Relaxed point defects in GaAlO3 (R-3)

Each is one defect in a periodic cell, named by the atoms that it adds and removes. Nearby atoms may have rearranged, and its site needn't be the most stable one. Unless it was free, the lattice is the bulk crystal's, which may come from another functional.

Si in place of one Ga atom (Al16Ga15O48Si, charge -1), loosely relaxed in r2SCAN:
80
Lattice="-4.8685 -8.4324 0 -9.737 0 0 -4.8685 -2.8108 -8.8281" pbc="T T T"
Ga -14.605 -8.432 -8.505
Ga -9.77 -8.444 -8.461
Ga -12.163 -4.181 -8.46
Ga -7.274 -4.24 -8.46
O -13.668 -9.894 -7.694
O -8.793 -9.866 -7.699
O -16.338 -8.511 -7.695
O -11.514 -8.534 -7.7
O -13.807 -6.888 -7.695
O -8.96 -6.879 -7.712
O -11.215 -5.666 -7.712
O -6.323 -5.705 -7.699
O -13.884 -4.316 -7.7
O -9.034 -4.317 -7.711
O -6.533 -2.68 -7.699
O -11.372 -2.622 -7.7
Al -12.163 -7.022 -6.842
Al -7.311 -7.023 -6.843
Al -9.735 -2.82 -6.843
Al -4.868 -2.812 -6.673
Al -17.033 -9.83 -6.43
Al -12.179 -9.833 -6.43
Al -14.602 -5.63 -6.43
Al -9.735 -5.621 -6.442
O -15.368 -9.98 -5.57
O -10.573 -9.942 -5.648
O -12.886 -8.321 -5.569
O -15.562 -6.998 -5.57
O -10.682 -6.985 -5.573
O -8.08 -5.762 -5.572
O -5.579 -4.187 -5.649
O -10.445 -4.121 -5.573
O -13.058 -2.737 -5.649
O -8.023 -8.342 -5.548
O -12.946 -5.748 -5.55
O -8.24 -2.776 -5.55
Ga -9.782 -8.538 -4.781
Ga -14.606 -8.433 -4.765
Ga -7.191 -4.202 -4.78
Ga -12.238 -4.125 -4.781
Ga -12.159 -6.999 -4.119
Ga -7.329 -7.033 -4.119
Ga -9.717 -2.831 -4.12
O -11.223 -8.459 -3.295
O -6.36 -8.486 -3.296
O -9.05 -7.155 -3.279
O -13.903 -7.112 -3.297
O -6.537 -5.488 -3.295
O -11.407 -5.445 -3.279
O -8.751 -4.261 -3.28
O -11.448 -2.913 -3.295
O -8.945 -1.263 -3.296
O -4.003 -4.186 -3.218
O -6.49 -2.871 -3.218
O -4.11 -1.372 -3.216
Si -4.868 -2.81 -2.755
Al -4.913 -5.692 -2.371
Al -9.735 -5.622 -2.441
Al -2.351 -1.412 -2.369
Al -7.339 -1.332 -2.37
Al -14.604 -8.432 -2.027
Al -9.765 -8.351 -1.961
Al -7.357 -4.281 -1.962
Al -12.087 -4.229 -1.961
O -8.093 -8.589 -1.168
O -13.01 -8.532 -1.16
O -5.581 -7.004 -1.161
O -10.48 -6.869 -1.156
O -13.127 -5.56 -1.168
O -8.284 -5.64 -1.156
O -10.445 -4.358 -1.156
O -7.99 -2.717 -1.168
O -10.618 -1.33 -1.161
O -5.796 -4.605 -1.08
O -2.854 -2.722 -1.076
O -5.954 -1.109 -1.078
Ga -4.867 -2.81 -0.446
Ga -7.289 -7.061 -0.325
Ga -12.209 -7.021 -0.325
Ga -9.715 -2.783 -0.326

Si in place of one Ga atom (Al16Ga15O48Si, atomic moments summing to 0.7 μB), loosely relaxed in r2SCAN:
80
Lattice="-4.8685 -8.4324 0 -9.737 0 0 -4.8685 -2.8108 -8.8281" pbc="T T T"
Ga -9.754 -8.457 -8.458
Ga -14.605 -8.432 -8.498
Ga -12.181 -4.188 -8.458
Ga -7.271 -4.219 -8.458
O -13.66 -9.889 -7.693
O -8.78 -9.88 -7.701
O -16.339 -8.52 -7.694
O -11.501 -8.51 -7.719
O -13.816 -6.884 -7.694
O -8.968 -6.883 -7.695
O -11.215 -5.656 -7.696
O -6.351 -5.706 -7.719
O -13.901 -4.32 -7.702
O -9.026 -4.322 -7.695
O -6.528 -2.662 -7.702
O -11.357 -2.645 -7.719
Al -12.17 -7.019 -6.836
Al -7.309 -7.031 -6.836
Al -9.729 -2.815 -6.835
Al -4.868 -2.812 -6.677
Al -17.03 -9.838 -6.426
Al -12.174 -9.828 -6.425
Al -14.61 -5.628 -6.426
Al -9.736 -5.621 -6.399
O -15.37 -9.983 -5.565
O -10.563 -9.935 -5.646
O -12.881 -8.322 -5.565
O -15.563 -6.995 -5.565
O -10.689 -6.981 -5.56
O -8.081 -5.769 -5.559
O -5.59 -4.183 -5.647
O -10.439 -4.117 -5.559
O -13.056 -2.749 -5.647
O -8.016 -8.344 -5.549
O -12.952 -5.754 -5.549
O -8.241 -2.77 -5.548
Ga -9.776 -8.515 -4.798
Ga -14.606 -8.432 -4.761
Ga -7.212 -4.208 -4.796
Ga -12.224 -4.142 -4.797
Ga -12.159 -7.01 -4.107
Ga -7.321 -7.027 -4.108
Ga -9.727 -2.826 -4.107
O -11.215 -8.474 -3.271
O -6.356 -8.477 -3.281
O -9.045 -7.156 -3.278
O -13.897 -7.118 -3.281
O -6.527 -5.474 -3.271
O -11.412 -5.448 -3.278
O -8.752 -4.256 -3.278
O -4.01 -4.195 -3.255
O -11.466 -2.912 -3.271
O -6.494 -2.859 -3.256
O -4.098 -1.373 -3.255
O -8.953 -1.264 -3.281
Si -4.867 -2.81 -2.919
Al -4.897 -5.684 -2.382
Al -9.736 -5.622 -2.438
Al -2.364 -1.399 -2.383
Al -7.341 -1.35 -2.382
Al -14.604 -8.432 -2.007
Al -9.755 -8.36 -1.972
Al -7.354 -4.269 -1.972
Al -12.099 -4.234 -1.972
O -8.093 -8.591 -1.168
O -13.128 -5.56 -1.168
O -10.47 -4.355 -1.151
O -7.987 -2.716 -1.169
O -12.971 -8.56 -1.147
O -5.578 -6.956 -1.148
O -10.47 -6.892 -1.15
O -8.271 -5.62 -1.15
O -5.708 -4.43 -1.12
O -3.048 -2.732 -1.119
O -10.662 -1.351 -1.147
O -5.846 -1.274 -1.119
Ga -7.301 -7.053 -0.318
Ga -12.197 -7.017 -0.318
Ga -9.715 -2.795 -0.319
Ga -4.867 -2.811 -0.326
